Relaxed surfaces of LaBi2CuBr2O4 (C222)

Miller indices refer to the conventional cell with roughly a = 5.6 Å, b = 25.6 Å, c = 5.6 Å. A slab's termination, or an adsorbate's site, needn't be the most stable one. Unless it was free, the lattice is the bulk crystal's, which may come from another functional.

A (010) slab (4 Bi, 4 Br, 2 Cu, 2 La and 8 O atoms), relaxed in r2SCAN:
20
Lattice="5.6395 0 0 0 5.6397 0 0 0 26.0098" pbc="T T F"
Cu 0 0 8.128
Br 1.573 1.572 8.173
Br 4.067 4.067 8.173
Bi 4.227 1.412 10.44
Bi 1.412 4.228 10.44
O 0 0 11.503
O 2.82 0 11.483
O 0 2.82 11.482
O 2.82 2.82 11.504
La 1.408 1.41 13.005
La 4.232 4.23 13.005
O 0 0 14.528
O 2.82 0 14.506
O 0 2.82 14.507
O 2.82 2.82 14.526
Bi 4.227 1.408 15.569
Bi 1.412 4.231 15.569
Br 1.573 1.248 17.837
Br 4.067 4.392 17.837
Cu 0 2.82 17.882

A (010) slab with CO added as an adsorbate (8 Bi, 8 Br, 1 C, 4 Cu, 4 La and 17 O atoms), relaxed in r2SCAN with the first 22 atoms held:
42
Lattice="5.6395 5.6397 0 -5.6395 5.6397 0 0 0 26.0098" pbc="T T F"
Cu 0 0 6.878
Br 1.573 1.572 6.923
Br -1.573 4.067 6.923
Br 4.067 4.067 6.923
Cu 0 5.64 6.878
Br 1.573 7.212 6.923
Bi -1.412 1.412 9.19
Bi -4.227 4.228 9.19
Bi 1.412 4.228 9.19
Bi -1.412 7.051 9.19
O 0 2.82 10.232
O -2.82 5.64 10.233
O 2.82 5.64 10.233
O 0 8.46 10.232
O 0 0 10.253
O -2.82 2.82 10.254
O 2.82 2.82 10.254
O 0 5.64 10.253
La 1.408 1.41 11.755
La -1.408 4.23 11.755
La 1.408 7.05 11.755
La -1.408 9.87 11.755
O -0.001 2.819 13.248
O -2.822 5.637 13.264
O -0.006 5.649 13.269
O 2.821 5.641 13.258
O -2.81 8.454 13.268
O 0 8.46 13.276
O 2.811 8.465 13.275
O 0.005 11.271 13.275
Bi -1.392 1.427 14.337
Bi 1.415 4.233 14.313
Bi -1.42 7.04 14.32
Bi 1.407 9.866 14.314
Br 1.342 1.453 16.379
Br -1.368 4.161 16.38
Br 4.053 4.371 16.653
Br 1.56 6.869 16.654
Cu -0.026 8.427 16.668
Cu 0.495 3.316 17.591
C 1.155 3.982 19.118
O 1.582 4.414 20.076

A (010) slab (8 Bi, 8 Br, 4 Cu, 4 La and 16 O atoms), relaxed in r2SCAN with the first 22 atoms held:
40
Lattice="5.6395 5.6397 0 -5.6395 5.6397 0 0 0 26.0098" pbc="T T F"
Cu 0 0 6.878
Br 1.573 1.572 6.923
Br -1.573 4.067 6.923
Br 4.067 4.067 6.923
Cu 0 5.64 6.878
Br 1.573 7.212 6.923
Bi -1.412 1.412 9.19
Bi -4.227 4.228 9.19
Bi 1.412 4.228 9.19
Bi -1.412 7.051 9.19
O 0 2.82 10.232
O -2.82 5.64 10.233
O 2.82 5.64 10.233
O 0 8.46 10.232
O 0 0 10.253
O -2.82 2.82 10.254
O 2.82 2.82 10.254
O 0 5.64 10.253
La 1.408 1.41 11.755
La -1.408 4.23 11.755
La 1.408 7.05 11.755
La -1.408 9.87 11.755
O 0 0 13.278
O -2.819 2.82 13.277
O 0 2.82 13.257
O 2.82 2.82 13.277
O -2.82 5.64 13.256
O 0 5.64 13.278
O 2.819 5.639 13.256
O 0 8.459 13.258
Bi -4.227 4.232 14.321
Bi 1.413 4.232 14.32
Bi -1.412 7.048 14.32
Bi 4.228 7.049 14.32
Cu 0 2.818 16.634
Br -1.572 4.391 16.587
Br 4.065 4.393 16.588
Br -4.067 6.885 16.588
Br 1.571 6.888 16.587
Cu -0.002 8.46 16.635

A (010) slab (8 Bi, 8 Br, 4 Cu, 4 La and 16 O atoms), relaxed in HSE06+D4 with the first 22 atoms held:
40
Lattice="5.6395 5.6397 0 -5.6395 5.6397 0 0 0 26.0098" pbc="T T F"
Cu 0 0 6.878
Br 1.573 1.572 6.923
Br -1.573 4.067 6.923
Br 4.067 4.067 6.923
Cu 0 5.64 6.878
Br 1.573 7.212 6.923
Bi -1.412 1.412 9.19
Bi -4.227 4.228 9.19
Bi 1.412 4.228 9.19
Bi -1.412 7.051 9.19
O 0 2.82 10.232
O -2.82 5.64 10.233
O 2.82 5.64 10.233
O 0 8.46 10.232
O 0 0 10.253
O -2.82 2.82 10.254
O 2.82 2.82 10.254
O 0 5.64 10.253
La 1.408 1.41 11.755
La -1.408 4.23 11.755
La 1.408 7.05 11.755
La -1.408 9.87 11.755
O 0 0 13.246
O -2.82 2.82 13.245
O 0 2.82 13.234
O 2.82 2.82 13.245
O -2.82 5.64 13.23
O 0 5.64 13.246
O 2.82 5.64 13.23
O 0 8.46 13.234
Bi -4.224 4.235 14.269
Bi 1.416 4.235 14.269
Bi -1.416 7.045 14.269
Bi 4.224 7.045 14.269
Br -1.574 4.395 16.475
Br 4.065 4.395 16.475
Br -4.065 6.885 16.475
Br 1.574 6.885 16.475
Cu 0 2.82 16.659
Cu 0 8.46 16.659

A (010) slab with CO added as an adsorbate (8 Bi, 8 Br, 1 C, 4 Cu, 4 La and 17 O atoms), relaxed in HSE06+D4 with the first 22 atoms held:
42
Lattice="5.6395 5.6397 0 -5.6395 5.6397 0 0 0 26.0098" pbc="T T F"
Cu 0 0 6.878
Br 1.573 1.572 6.923
Br -1.573 4.067 6.923
Br 4.067 4.067 6.923
Cu 0 5.64 6.878
Br 1.573 7.212 6.923
Bi -1.412 1.412 9.19
Bi -4.227 4.228 9.19
Bi 1.412 4.228 9.19
Bi -1.412 7.051 9.19
O 0 2.82 10.232
O -2.82 5.64 10.233
O 2.82 5.64 10.233
O 0 8.46 10.232
O 0 0 10.253
O -2.82 2.82 10.254
O 2.82 2.82 10.254
O 0 5.64 10.253
La 1.408 1.41 11.755
La -1.408 4.23 11.755
La 1.408 7.05 11.755
La -1.408 9.87 11.755
O 0 2.819 13.221
O -2.822 5.637 13.24
O -0.009 5.65 13.241
O 2.82 5.64 13.233
O -2.81 8.452 13.24
O 2.811 8.466 13.246
O 0.007 11.27 13.248
O -0.001 8.459 13.254
Bi -1.389 1.431 14.293
Bi -4.23 4.229 14.264
Bi 1.416 4.234 14.263
Bi -1.426 7.035 14.273
Br 1.351 1.424 16.278
Br -1.394 4.172 16.281
Br 4.05 4.374 16.543
Br 1.564 6.865 16.548
Cu -0.021 8.431 16.681
Cu 0.512 3.329 17.433
C 1.274 4.074 18.927
O 1.747 4.532 19.839
